Relaxed point defects in Nb2C (Pnma)

Each is one defect in a periodic cell, named by the atoms that it adds and removes. Nearby atoms may have rearranged, and its site needn't be the most stable one. Unless it was free, the lattice is the bulk crystal's, which may come from another functional.

One interstitial C atom (C25Nb48), relaxed in r2SCAN with the lattice free:
73
Lattice="-0.0168 0 9.9729 0.0084 9.301 -4.9865 -10.955 0 -4.968" pbc="T T T"
Nb -8.729 6.972 -6.318
Nb -5.974 8.569 -6.318
C -9.621 2.345 -5.042
C -9.609 5.442 -5.042
C -9.596 8.543 -5.046
Nb -10.476 0.794 -3.777
Nb -7.729 2.356 -3.833
Nb -10.474 3.899 -3.769
Nb -7.724 5.439 -3.83
Nb -10.466 6.991 -3.773
Nb -7.734 8.565 -3.794
Nb -4.988 3.891 -3.75
Nb -2.242 5.441 -3.703
Nb -4.993 6.991 -3.745
Nb -2.244 8.543 -3.696
C -6.842 0.794 -2.701
C -6.852 3.901 -2.566
C -4.106 2.342 -2.492
C -4.128 5.45 -2.485
C -6.854 6.976 -2.547
C -4.129 8.541 -2.464
Nb -8.675 0.794 -1.282
Nb -5.983 2.32 -1.331
Nb -0.524 2.343 -1.256
Nb -8.738 3.917 -1.332
Nb -5.986 5.433 -1.297
Nb -0.516 5.444 -1.259
Nb -8.75 6.998 -1.331
Nb -5.991 8.519 -1.269
Nb -0.502 8.547 -1.26
Nb -3.263 0.794 -1.193
Nb -3.254 3.895 -1.214
Nb -3.255 6.993 -1.206
C -6.878 0.794 -0.051
C -9.605 2.345 -0.059
C -9.617 5.446 -0.056
C -9.63 8.543 -0.055
C -1.376 0.794 0.027
C -1.38 3.896 0.017
C -1.366 7 0.013
Nb -10.481 0.794 1.229
Nb -7.742 2.324 1.193
Nb -10.475 3.897 1.213
Nb -5.002 3.897 1.242
Nb -7.732 5.449 1.157
Nb -10.482 6.989 1.217
Nb -4.996 6.997 1.237
Nb -7.738 8.533 1.154
Nb -5.04 0.794 1.272
Nb -2.252 2.345 1.29
Nb -2.251 5.447 1.283
Nb -2.239 8.546 1.281
C -6.863 3.912 2.439
C -6.86 6.987 2.42
C -4.138 2.347 2.522
C -4.137 5.439 2.502
C -4.115 8.547 2.495
C -6.867 0.794 2.575
Nb -8.759 0.794 3.662
Nb -0.51 2.341 3.726
Nb -5.999 2.369 3.717
Nb -8.759 3.891 3.656
Nb -0.524 5.445 3.728
Nb -5.994 5.455 3.69
Nb -0.532 8.545 3.731
Nb -3.265 0.794 3.779
Nb -3.264 3.895 3.78
Nb -3.262 6.994 3.773
C -1.372 0.794 5
C -1.375 3.889 4.999
C -1.389 6.992 5.004
Nb -4.981 0.794 6.202
Nb -2.247 2.343 6.268
